Relaxed surfaces of Mn3CoGe (P213)

Miller indices refer to the conventional cell with roughly a = 6.4 Å. A slab's termination, or an adsorbate's site, needn't be the most stable one. Unless it was free, the lattice is the bulk crystal's, which may come from another functional.

A (111) slab (12 Co, 12 Ge and 36 Mn atoms, net moment 80.3 μB), relaxed in r2SCAN with the first 20 atoms held:
60
Lattice="9.1479 0 0 4.5739 7.9223 0 0 0 24.8084" pbc="T T F"
Mn 10.343 4.176 10.836
Mn 7.593 4.799 10.836
Mn 9.508 6.87 10.836
Ge 8.507 2.314 11.422
Ge 12.038 6.21 11.422
Ge 6.898 7.321 11.422
Co 0 0 11.862
Mn 6.513 0.654 12.191
Mn 1.884 1.955 12.191
Mn 5.325 5.314 12.191
Ge 4.574 2.641 12.415
Co 3.958 0.344 12.854
Co 6.871 3.256 12.854
Co 2.893 4.322 12.854
Mn 9.565 3.775 13.44
Mn 7.635 5.674 13.44
Mn 10.244 6.396 13.44
Mn 8.388 1.351 13.972
Mn 12.931 6.588 13.972
Mn 6.124 7.905 13.972
Mn 9.341 1.566 7.237
Mn 5.834 6.972 7.237
Mn 12.269 7.306 7.237
Ge 2.83 1.002 7.718
Ge 6.865 1.95 7.718
Ge 4.027 4.97 7.718
Co 4.574 2.641 8.256
Mn 5.259 0.024 8.426
Mn 1.965 3.356 8.426
Mn 6.498 4.542 8.426
Ge 9.148 5.282 8.703
Co 8.527 3.015 9.177
Co 11.421 5.877 9.177
Co 7.495 6.952 9.177
Mn 7.614 0.364 9.772
Mn 1.082 1.146 9.772
Mn 5.026 6.412 9.772
Mn 3.767 1.316 10.266
Mn 6.125 2.604 10.266
Mn 3.83 4.002 10.266
Mn 5.78 1.553 14.543
Mn 3.029 2.141 14.543
Mn 4.913 4.229 14.543
Ge 7.457 3.602 15.076
Ge 11.448 4.657 15.076
Ge 8.539 7.586 15.076
Co 9.148 5.282 15.601
Mn 9.911 2.587 16.02
Mn 6.433 5.968 16.02
Mn 11.1 7.29 16.02
Ge 0 0 16.281
Co 2.374 0.676 16.488
Co 7.375 1.718 16.488
Co 3.972 5.528 16.488
Mn 4.855 1.171 17.089
Mn 3.16 3.132 17.089
Mn 5.706 3.619 17.089
Mn 8.33 3.875 17.599
Mn 10.775 5.277 17.599
Mn 8.338 6.693 17.599

A (111) slab (12 Co, 12 Ge and 36 Mn atoms, net moment 79.4 μB), relaxed in r2SCAN with the first 20 atoms held:
60
Lattice="9.1479 0 0 4.5739 7.9223 0 0 0 24.7831" pbc="T T F"
Ge 7.465 3.569 10.836
Ge 11.472 4.68 10.836
Ge 8.507 7.595 10.836
Co 9.148 5.282 11.276
Mn 9.899 2.673 11.605
Mn 6.513 5.936 11.605
Mn 11.032 7.236 11.605
Ge 0 0 11.829
Co 2.297 0.615 12.268
Co 7.467 1.682 12.268
Co 3.958 5.626 12.268
Mn 4.991 1.134 12.854
Mn 3.061 3.033 12.854
Mn 5.67 3.755 12.854
Mn 8.357 3.948 13.386
Mn 10.698 5.264 13.386
Mn 8.388 6.633 13.386
Mn 9.508 1.588 13.947
Mn 5.769 6.816 13.947
Mn 12.166 7.44 13.947
Ge 8.57 2.295 7.289
Ge 12.024 6.274 7.289
Ge 6.85 7.276 7.289
Mn 6.494 0.708 7.708
Mn 1.94 1.945 7.708
Mn 5.288 5.27 7.708
Co 0 0 7.781
Ge 4.574 2.641 8.059
Co 3.906 0.392 8.608
Co 6.855 3.187 8.608
Co 2.961 4.343 8.608
Mn 9.664 3.744 9.13
Mn 7.559 5.603 9.13
Mn 10.221 6.497 9.13
Mn 1.556 0.048 9.745
Mn 8.329 1.323 9.745
Mn 3.837 6.551 9.745
Mn 5.721 1.505 10.206
Mn 3.017 2.215 10.206
Mn 4.984 4.202 10.206
Ge 2.881 0.922 14.509
Ge 6.909 2.034 14.509
Ge 3.932 4.966 14.509
Co 4.574 2.641 14.95
Mn 5.344 0.051 15.326
Mn 1.946 3.269 15.326
Mn 6.432 4.602 15.326
Ge 9.148 5.282 15.483
Co 8.498 2.943 16.005
Co 11.498 5.888 16.005
Co 7.448 7.014 16.005
Mn 7.669 0.385 16.614
Mn 1.073 1.089 16.614
Mn 4.98 6.449 16.614
Mn 3.745 1.256 17.021
Mn 6.188 2.615 17.021
Mn 3.789 4.051 17.021
Mn 10.122 3.994 17.575
Mn 7.546 5.082 17.575
Mn 9.776 6.769 17.575

A (110) slab (12 Co, 12 Ge and 36 Mn atoms, net moment 77.8 μB), relaxed in r2SCAN with the first 20 atoms held:
60
Lattice="6.4465 0 0 0 9.1479 0 0 0 27.2934" pbc="T T F"
Mn 2.892 4.214 11.683
Mn 5.067 2.635 11.814
Co 4.342 0 11.919
Ge 3.597 6.823 11.904
Ge 2.687 1.683 12.541
Co 5.193 5.19 12.534
Mn 0.213 0.76 12.873
Mn 1.196 6.129 12.87
Mn 0.684 3.379 13.227
Mn 5.538 7.598 13.658
Mn 2.394 8.397 13.685
Mn 3.996 3.478 14.087
Mn 4.459 0.79 14.413
Mn 3.405 6.087 14.501
Co 1.961 1.681 14.796
Ge 5.942 5.215 14.775
Ge 0.332 0 15.4
Co 1.088 6.851 15.407
Mn 6.088 2.69 15.611
Mn 1.849 4.157 15.59
Mn 3.066 8.964 7.16
Ge 3.743 2.273 7.377
Mn 5.114 7.113 7.409
Co 4.454 4.598 7.627
Ge 2.669 6.329 7.882
Co 5.294 0.563 8.067
Mn 1.225 1.546 8.316
Mn 0.326 5.327 8.371
Mn 0.804 7.997 8.652
Mn 5.599 3.009 9.106
Mn 2.43 3.834 9.062
Mn 4.005 8.045 9.536
Mn 4.513 5.362 9.897
Mn 3.456 1.51 9.957
Ge 6.001 0.634 10.275
Co 2.01 6.262 10.254
Co 1.142 2.283 10.867
Ge 0.389 4.571 10.874
Mn 6.126 7.255 11.035
Mn 1.906 8.712 11.081
Mn 2.858 8.785 16.21
Mn 5.033 7.23 16.436
Ge 3.544 2.251 16.459
Co 4.301 4.568 16.459
Ge 2.657 6.248 17.043
Co 5.142 0.619 17.054
Mn 1.136 1.52 17.41
Mn 0.157 5.338 17.371
Mn 0.714 7.969 17.757
Mn 5.495 3.014 18.238
Mn 2.352 3.852 18.304
Mn 3.792 8.05 18.715
Mn 3.346 1.507 19.048
Mn 4.35 5.379 18.966
Co 1.943 6.404 19.259
Ge 5.758 0.57 19.382
Co 1.013 2.286 19.74
Ge 0.367 4.647 19.915
Mn 6.045 7.122 19.923
Mn 1.679 8.92 20.127

A (100) slab (8 Co, 8 Ge and 24 Mn atoms, net moment 52.2 μB), relaxed in r2SCAN with the first 15 atoms held:
40
Lattice="6.4465 0 0 -0.0441 6.4464 0 0 0 26.6319" pbc="T T F"
Co 5.193 1.997 11.278
Mn 2.892 0.704 11.361
Mn 3.405 4.02 12.041
Co 1.088 5.2 12.146
Mn 5.023 6.123 12.567
Ge 5.942 3.594 12.85
Mn 0.684 1.2 13.046
Mn 3.996 1.877 13.586
Ge 2.643 5.96 13.753
Mn 1.849 3.418 14.174
Co 4.298 4.328 14.498
Mn 0.169 5.539 14.64
Mn 6.088 2.391 15.222
Co 1.961 1.101 15.355
Mn 4.459 0.199 15.711
Mn 3.918 1.822 7.218
Ge 2.689 5.91 7.372
Mn 1.827 3.481 7.882
Mn 0.186 5.88 8.035
Co 4.381 4.318 8.101
Mn 6.089 2.295 8.673
Co 2.02 1.16 8.947
Mn 4.461 0.185 9.321
Ge 3.607 2.703 9.719
Mn 2.275 5.093 9.851
Mn 5.636 4.462 10.275
Ge 0.35 0.383 10.525
Mn 1.202 2.866 10.845
Ge 3.542 2.648 16.125
Mn 2.506 5.054 16.395
Mn 5.391 4.418 16.796
Ge 0.349 0.312 16.936
Mn 1.131 2.908 17.219
Co 5.17 1.956 17.726
Mn 2.811 0.782 17.857
Co 1.161 5.218 18.569
Mn 3.306 3.592 18.701
Mn 4.833 6.035 18.801
Ge 5.985 3.661 19.238
Mn 0.572 1.269 19.373

A (211) slab (16 Co, 16 Ge and 48 Mn atoms, net moment 105.8 μB), relaxed in r2SCAN with the first 31 atoms held:
80
Lattice="9.1479 0 0 0 11.1911 0 0 0 24.8664" pbc="T T F"
Mn 7.635 2.333 10.503
Mn 1.096 3.014 10.742
Mn 6.458 6.713 10.713
Co 8.532 4.974 10.806
Mn 4.934 0.608 11.058
Ge 0 7.286 11.151
Mn 3.784 3.021 11.308
Ge 7.465 10.983 11.393
Mn 6.124 4.263 11.742
Ge 2.325 0.84 11.76
Co 2.297 7.722 11.768
Mn 0.751 9.883 11.823
Co 7.467 8.729 12.12
Mn 3.814 5.555 12.195
Co 0 1.263 12.373
Mn 4.991 8.019 12.493
Ge 8.507 3.592 12.723
Mn 1.195 5.543 12.784
Mn 6.513 1.772 12.9
Mn 7.593 6.132 12.99
Mn 3.061 9.811 13.12
Mn 1.884 2.999 13.33
Co 3.958 1.26 13.423
Mn 5.67 10.492 13.359
Mn 0.36 8.086 13.674
Ge 4.574 3.573 13.767
Mn 8.357 10.498 13.924
Ge 2.891 7.27 14.009
Mn 1.55 0.549 14.359
Co 6.871 4.008 14.385
Ge 6.898 8.318 14.376
Co 0.128 8.721 7.418
Ge 8.617 11.041 7.445
Mn 6.537 9.288 7.621
Mn 1.309 1.842 7.651
Mn 7.74 2.193 7.803
Mn 2.934 6.201 7.878
Mn 2.007 10.409 8.049
Mn 5.613 6.841 8.175
Co 3.931 8.707 8.321
Mn 0.294 4.215 8.471
Ge 4.598 11.047 8.48
Ge 2.889 3.573 8.692
Mn 8.418 6.724 8.73
Ge 6.899 4.565 8.978
Co 6.866 0.239 9.158
Mn 5.315 2.472 9.165
Mn 1.559 8.055 9.244
Co 2.947 1.281 9.517
Mn 8.344 9.268 9.618
Co 4.565 4.974 9.721
Mn 0.434 0.523 9.866
Ge 3.921 7.28 10.149
Mn 5.748 9.253 10.162
Mn 1.908 5.492 10.25
Mn 3.053 9.876 10.396
Mn 5.336 6.16 14.514
Co 2.912 5.018 14.68
Mn 8.398 1.85 14.821
Co 4.573 8.749 15.05
Mn 0.469 4.245 15.163
Mn 5.752 1.806 15.29
Ge 3.946 11.112 15.266
Mn 2.989 2.499 15.661
Mn 1.913 9.175 15.722
Mn 7.691 6.052 15.771
Mn 1.092 6.645 15.971
Co 8.558 8.606 15.969
Mn 6.447 10.443 16.13
Mn 5.033 4.291 16.333
Mn 3.711 6.815 16.527
Ge 9.13 10.911 16.563
Ge 7.519 3.604 16.7
Co 2.294 0.332 16.822
Mn 6.208 7.967 16.927
Ge 2.433 4.579 17.047
Co 7.319 1.289 17.113
Mn 0.764 2.351 17.075
Mn 3.987 9.657 17.383
Mn 4.507 1.314 17.612

A (210) slab (16 Co, 16 Ge and 48 Mn atoms, net moment 104.6 μB), relaxed in r2SCAN with the first 30 atoms held:
80
Lattice="6.4465 0 0 0.0441 14.4542 0 0 0 25.9926" pbc="T T F"
Mn 5.067 0.584 11.002
Mn 2.892 2.125 11.374
Mn 5.582 10.486 11.438
Mn 0.257 12.926 11.419
Ge 2.731 13.907 11.393
Mn 6.132 5.214 11.749
Ge 5.986 7.873 11.749
Mn 2.438 11.237 11.714
Mn 3.449 8.787 11.764
Mn 1.893 6.613 12.191
Ge 3.597 4.533 12.404
Co 5.193 2.784 12.489
Mn 0.684 0.847 12.578
Co 1.132 9.228 12.864
Mn 4.503 12.471 12.89
Mn 1.196 3.57 13.103
Co 4.342 6.735 13.149
Mn 3.996 0.67 13.426
Co 2.005 13.196 13.533
Ge 0.376 11.41 13.579
Mn 5.067 9.269 13.877
Mn 2.892 10.809 14.249
Mn 5.538 4.716 14.313
Mn 0.213 7.156 14.294
Ge 2.687 8.137 14.268
Ge 5.942 2.104 14.624
Mn 3.405 3.017 14.638
Mn 2.394 5.467 14.589
Mn 6.132 13.898 14.624
Mn 1.849 0.843 15.065
Mn 4.667 9.509 7.219
Co 4.557 3.908 7.655
Mn 4.013 12.141 7.693
Ge 0.504 8.509 7.814
Co 2.168 10.282 7.834
Mn 5.159 6.441 8.071
Ge 2.723 5.329 8.437
Mn 5.77 1.755 8.509
Mn 0.358 4.268 8.614
Mn 2.941 7.994 8.586
Mn 2.426 2.591 8.738
Ge 5.985 13.637 8.804
Mn 3.405 0.164 8.947
Mn 6.16 11.041 8.852
Mn 1.893 12.373 9.268
Co 5.254 8.584 9.623
Ge 3.653 10.322 9.624
Mn 0.759 6.671 9.707
Co 1.12 0.51 9.998
Mn 4.54 3.719 10.051
Mn 1.239 9.36 10.233
Co 4.376 12.511 10.326
Mn 4.04 6.417 10.524
Ge 0.422 2.713 10.724
Co 2.021 4.553 10.652
Ge 3.611 13.208 15.247
Co 5.18 11.435 15.341
Mn 0.725 9.571 15.484
Co 1.113 3.407 15.698
Mn 4.431 6.661 15.761
Mn 1.168 12.302 15.939
Co 4.331 0.945 16.013
Ge 0.408 5.598 16.338
Mn 3.922 9.274 16.339
Co 1.98 7.442 16.396
Mn 5.036 3.438 16.803
Mn 0.153 1.332 17.138
Mn 2.883 4.897 17.117
Ge 2.666 2.308 17.232
Mn 5.469 13.349 17.24
Mn 6.039 8.071 17.311
Mn 3.389 11.59 17.381
Mn 2.573 14.142 17.532
Ge 5.86 10.718 17.551
Co 5.239 5.656 18.057
Mn 1.793 9.49 18.056
Ge 3.608 7.368 18.223
Mn 0.701 3.852 18.314
Co 1.201 12.1 18.303
Mn 1.23 6.49 18.644

A (201) slab (16 Co, 16 Ge and 48 Mn atoms, net moment 104.3 μB), relaxed in r2SCAN with the first 29 atoms held:
80
Lattice="6.4465 0 0 -0.0441 14.4542 0 0 0 25.3232" pbc="T T F"
Mn 0.64 11.338 10.411
Ge 0.332 3.044 10.661
Mn 3.361 14.31 10.769
Ge 3.553 5.508 10.947
Mn 0.169 8.741 10.897
Mn 3.952 11.703 11.196
Ge 5.898 13.568 11.303
Co 1.088 0.866 11.389
Mn 2.847 2.961 11.557
Co 5.149 4.155 12.059
Mn 1.151 5.153 12.082
Mn 2.35 7.562 12.143
Mn 5.023 1.503 12.178
Mn 4.415 9.254 12.35
Mn 5.494 6.794 12.369
Co 1.917 10.219 12.433
Mn 1.805 12.82 12.409
Mn 6.044 11.434 12.89
Co 4.254 13.489 13.106
Ge 2.643 0.829 13.167
Mn 0.64 2.654 13.286
Ge 0.288 8.814 13.536
Mn 3.361 5.625 13.644
Mn 0.169 0.056 13.772
Ge 3.509 11.278 13.822
Mn 3.952 3.018 14.071
Ge 5.898 4.884 14.178
Co 1.043 6.635 14.264
Mn 2.803 8.731 14.432
Mn 5.985 14.245 7.288
Ge 2.702 3.725 7.371
Mn 1.104 5.77 7.536
Co 4.325 1.893 7.612
Ge 0.276 11.705 7.817
Mn 3.287 8.591 7.906
Mn 0.175 3.082 7.981
Ge 3.453 14.111 8.132
Mn 3.913 5.903 8.266
Ge 5.903 7.786 8.329
Mn 2.84 11.591 8.545
Co 1.044 9.573 8.616
Mn 2.192 1.742 9.13
Co 5.117 12.794 9.236
Mn 5.018 10.158 9.275
Mn 1.166 13.713 9.324
Mn 5.619 1.027 9.517
Mn 4.405 3.443 9.501
Co 1.961 4.45 9.584
Mn 1.88 7.079 9.644
Mn 6.079 5.634 9.898
Co 4.311 7.712 10.235
Ge 2.658 9.53 10.317
Co 5.111 9.939 14.926
Mn 1.13 10.907 14.969
Mn 2.352 13.34 14.992
Mn 4.999 7.314 15.109
Mn 5.44 12.533 15.198
Mn 4.41 0.57 15.253
Co 1.928 1.551 15.273
Mn 1.821 4.123 15.309
Mn 6.021 2.722 15.689
Co 4.273 4.793 15.992
Ge 2.605 6.606 15.977
Mn 0.555 8.474 16.269
Ge 0.386 0.123 16.39
Mn 3.337 11.564 16.612
Mn 0.177 5.785 16.689
Ge 3.445 2.549 16.79
Co 1.034 12.375 16.939
Mn 3.758 8.932 17.021
Ge 5.751 10.674 17.15
Mn 2.766 14.332 17.415
Co 5.181 1.225 17.641
Mn 1.053 2.315 17.684
Mn 5.16 13.182 17.858
Mn 2.329 4.726 17.988
Mn 4.331 6.478 17.992
Co 1.958 7.531 18.033
Mn 5.25 3.794 18.139
Mn 1.634 10.202 18.124
